Relaxed crystal structures

PtSi2 (Fm-3m), relaxed in PBEsol:
{"group": "Fm-3m", "cell": {"a": 5.759}, "sites": [["Pt", "4a", 0, 0, 0], ["Si", "8c", 0.25, 0.25, 0.25]]}

RhPt2Si6 (Immm), relaxed in r2SCAN:
{"group": "Immm", "cell": {"a": 4.035, "b": 12.127, "c": 5.735}, "sites": [["Rh", "2a", 0, 0, 0], ["Pt", "4g", 0, 0.3331, 0], ["Si", "4j", 0.5, 0, 0.2426], ["Si", "8l", 0, 0.1635, 0.246]]}

Pt3AlSi5 (Imm2), relaxed in r2SCAN:
{"group": "Imm2", "cell": {"a": 4.08, "b": 12.297, "c": 5.739}, "sites": [["Pt", "2a", 0, 0, 0], ["Pt", "4d", 0, 0.33, 0.0159], ["Al", "2b", 0, 0.5, 0.7607], ["Si", "2b", 0, 0.5, 0.2553], ["Si", "4d", 0, 0.162, 0.2629], ["Si", "4d", 0, 0.1676, 0.7623]]}

Pt5Ga2Si8 (I4/m), relaxed in r2SCAN:
{"group": "I4/m", "cell": {"a": 9.137, "c": 5.793}, "sites": [["Pt", "2a", 0, 0, 0], ["Pt", "8h", 0.21, 0.3919, 0], ["Ga", "4d", 0, 0.5, 0.25], ["Si", "16i", 0.0951, 0.2022, 0.2488]]}

Pt3GaSi4 (P63/mmc), relaxed in r2SCAN:
{"group": "P6_3/mmc", "cell": {"a": 3.961, "c": 19.032}, "sites": [["Pt", "2a", 0, 0, 0], ["Pt", "4f", "1/3", "2/3", 0.1765], ["Ga", "2d", "1/3", "2/3", 0.75], ["Si", "4f", "1/3", "2/3", 0.0503], ["Si", "4e", 0, 0, 0.1327]]}

LiPt3Si6 (Immm), relaxed in r2SCAN:
{"group": "Immm", "cell": {"a": 4.136, "b": 12.373, "c": 5.895}, "sites": [["Li", "2c", 0.5, 0.5, 0], ["Pt", "2a", 0, 0, 0], ["Pt", "4g", 0, 0.3366, 0], ["Si", "4j", 0.5, 0, 0.2347], ["Si", "8l", 0, 0.1717, 0.2432]]}

LiPt3AlSi5 (Imm2), relaxed in r2SCAN:
{"group": "Imm2", "cell": {"a": 4.138, "b": 12.303, "c": 5.894}, "sites": [["Li", "2a", 0, 0, 0.51], ["Pt", "2a", 0, 0, -0.0117], ["Pt", "4d", 0, 0.3344, 0.0046], ["Al", "2b", 0, 0.5, 0.7307], ["Si", "2b", 0, 0.5, 0.2596], ["Si", "4d", 0, 0.1663, 0.2456], ["Si", "4d", 0, 0.1732, 0.7565]]}

Pt3GaSi5 (P-1), relaxed in r2SCAN:
{"group": "P-1", "cell": {"a": 7.08, "b": 7.071, "c": 7.083, "alpha": 99.67, "beta": 99.52, "gamma": 119.99}, "sites": [["Pt", "2i", 0.0905, 0.4125, 0.2365], ["Pt", "2i", 0.252, 0.2403, 0.7505], ["Pt", "2i", 0.4083, 0.073, 0.2482], ["Ga", "2i", 0.204, 0.5403, 0.6225], ["Si", "2i", 0.0361, 0.7053, 0.1301], ["Si", "2i", 0.1259, 0.1266, 0.3752], ["Si", "2i", 0.2904, 0.9519, 0.8759], ["Si", "2i", 0.3823, 0.3729, 0.1238], ["Si", "2i", 0.4565, 0.7904, 0.3767]]}

Pt3GaSi5 (Pmn21), relaxed in r2SCAN:
{"group": "Pmn2_1", "cell": {"a": 8.428, "b": 5.755, "c": 6.019}, "sites": [["Pt", "2a", 0, 0.7424, 0], ["Pt", "4b", 0.3288, 0.7435, 0.0179], ["Ga", "2a", 0, 0.9102, 0.3968], ["Si", "4b", 0.3332, 0.9179, 0.3942], ["Si", "2a", 0, 0.5719, 0.6301], ["Si", "4b", 0.3344, 0.589, 0.635]]}
